Relaxed surfaces of WSe2Mo3S6 (P3m1)

Miller indices refer to the conventional cell with roughly a = 3.1 Å, c = 24.1 Å. A slab's termination, or an adsorbate's site, needn't be the most stable one. Unless it was free, the lattice is the bulk crystal's, which may come from another functional.

A (0001) slab (3 Mo, 6 S, 2 Se and 1 W atoms), relaxed in r2SCAN+rVV10 with the first 6 atoms held:
12
Lattice="3.2056 0 0 -1.6028 2.7761 0 0 0 36.8528" pbc="T T F"
Se 0 1.851 13.66
W 0 0 15.36
Se 0 1.851 17.061
S 0 0 20.23
Mo 0 1.851 21.776
S 0 0 23.321
S 1.603 0.925 7.37
Mo 0 1.851 8.915
S 1.603 0.925 10.461
S 0 1.851 26.393
Mo 1.603 0.925 27.937
S 0 1.851 29.483

A (11-20) slab (24 Mo, 48 S, 16 Se and 8 W atoms), relaxed in r2SCAN+rVV10:
96
Lattice="5.5523 0 0 0 25.2124 0 0 0 25.9597" pbc="T T F"
Se 1.835 1.661 7.023
Se 1.815 23.536 7.024
S 5.533 4.887 7.348
S 5.537 7.985 7.371
S 1.897 11.03 7.363
S 1.878 14.128 7.362
S 3.729 17.227 7.37
S 3.733 20.324 7.351
W 0.156 -0.001 7.616
Mo 1.635 6.43 7.635
Mo 3.541 12.587 7.635
Mo 2.077 18.778 7.636
W 2.88 25.207 8.712
Se 4.564 1.821 8.857
Mo 4.513 6.422 8.932
Mo 0.861 12.577 8.934
Mo 4.751 18.784 8.931
Se 4.564 23.384 8.851
S 2.745 4.841 9.022
S 2.747 8.003 9.04
S 4.644 11.001 9.029
S 4.647 14.163 9.038
S 0.965 17.202 9.037
S 0.966 20.368 9.022
Se 1.853 1.601 10.447
Se 1.855 23.6 10.445
W 5.465 25.206 10.458
S 5.495 4.898 10.561
Mo 1.832 6.413 10.602
S 5.495 7.928 10.573
S 1.838 11.063 10.567
Mo 3.727 12.579 10.604
S 1.839 14.094 10.569
S 3.768 17.274 10.571
Mo 1.879 18.789 10.601
S 3.77 20.302 10.563
Se 4.633 1.684 12.157
S 2.726 4.853 12.195
Mo 4.568 6.407 12.191
S 2.729 7.961 12.201
S 4.622 11.025 12.198
Mo 0.911 12.577 12.191
S 4.623 14.132 12.2
S 0.983 17.238 12.2
Mo 4.696 18.792 12.191
S 0.985 20.346 12.196
Se 4.633 23.516 12.155
W 2.784 25.205 12.171
Se 1.857 1.684 13.803
S 5.503 4.853 13.764
Mo 1.792 6.407 13.769
S 5.505 7.961 13.759
S 1.845 11.025 13.762
Mo 3.687 12.577 13.769
S 1.847 14.132 13.76
S 3.759 17.238 13.76
Mo 1.92 18.792 13.769
S 3.762 20.346 13.763
Se 1.857 23.516 13.804
W 0.008 25.205 13.789
S 2.719 4.898 15.399
Mo 4.608 6.413 15.358
S 2.719 7.928 15.387
S 4.614 11.063 15.392
Mo 0.951 12.579 15.356
S 4.615 14.094 15.391
S 0.992 17.274 15.389
Mo 4.655 18.789 15.358
S 0.993 20.302 15.397
Se 4.63 1.601 15.513
Se 4.631 23.6 15.515
W 2.689 25.206 15.502
S 5.521 4.841 16.938
S 5.523 8.003 16.92
S 1.867 11.001 16.931
S 1.871 14.163 16.921
S 3.741 17.202 16.923
S 3.742 20.368 16.937
Mo 1.737 6.422 17.028
Mo 3.637 12.577 17.026
Mo 1.975 18.784 17.028
Se 1.788 1.821 17.102
Se 1.788 23.384 17.108
W 0.104 25.207 17.248
W 2.933 -0.001 18.343
Mo 4.411 6.43 18.325
Mo 0.764 12.587 18.324
Mo 4.853 18.778 18.323
S 2.756 4.887 18.611
S 2.761 7.985 18.589
S 4.673 11.03 18.597
S 4.654 14.128 18.597
S 0.953 17.227 18.59
S 0.957 20.324 18.608
Se 4.611 1.661 18.937
Se 4.591 23.536 18.936

A (0 1 -1 10) slab (18 Mo, 36 S, 12 Se and 6 W atoms), relaxed in r2SCAN+rVV10 with the first 24 atoms held:
72
Lattice="3.2056 0 0 0 37.5015 0 0 0 24.928" pbc="T T F"
S 1.603 25.305 11.103
Mo 0 13.939 11.231
Se 1.603 35.223 11.194
S 0 16.348 11.331
Mo 1.603 5.001 11.436
S 1.603 7.41 11.537
S 0 21.172 11.525
Mo 0 23.581 11.625
S 1.603 12.215 11.752
Se 0 30.881 11.845
W 0 33.394 11.831
S 0 3.277 11.959
S 0 27.36 12.969
Mo 1.603 15.994 13.097
Se 0 37.278 13.061
S 1.603 18.403 13.197
Mo 0 7.057 13.303
S 0 9.465 13.404
S 1.603 23.227 13.391
Mo 1.603 25.636 13.491
S 0 14.271 13.618
Se 1.603 32.937 13.711
W 1.603 35.449 13.698
S 1.603 5.332 13.825
S 0 17.917 6.625
Se 0 27.27 6.797
S 1.603 8.336 7.191
S 1.603 21.2 7.331
Se 1.603 30.826 7.36
S 0 36.888 7.439
S 0 12.227 7.559
Mo 0 9.92 7.735
S 1.603 3.301 7.764
Mo 1.603 0.987 7.922
Mo 0 19.533 7.978
W 0 29.1 8.19
S 0 23.279 9.239
Se 0 33.052 9.308
Mo 1.603 11.913 9.375
S 1.603 14.31 9.463
Mo 0 2.983 9.577
S 0 5.378 9.67
S 1.603 19.093 9.699
Mo 1.603 21.567 9.78
W 1.603 31.215 9.938
S 0 10.135 9.972
Se 1.603 28.616 10.027
S 1.603 1.207 10.163
S 1.603 29.434 14.761
Se 1.603 2.007 14.855
Mo 0 18.007 14.943
S 0 20.481 15.028
Mo 1.603 9.069 15.148
S 1.603 11.541 15.235
S 0 25.263 15.259
Mo 0 27.659 15.349
S 1.603 16.293 15.483
W 0 0.117 15.583
Se 0 35.085 15.614
S 0 7.357 15.689
Mo 1.603 20.037 16.748
Mo 0 11.098 16.955
Mo 1.603 29.655 17.002
W 1.603 2.189 17.219
S 1.603 27.342 17.162
S 0 18.37 17.392
S 0 31.257 17.488
Se 1.603 37.272 17.543
S 1.603 9.429 17.598
Se 0 3.907 17.845
S 1.603 21.649 18.107
S 0 12.709 18.313
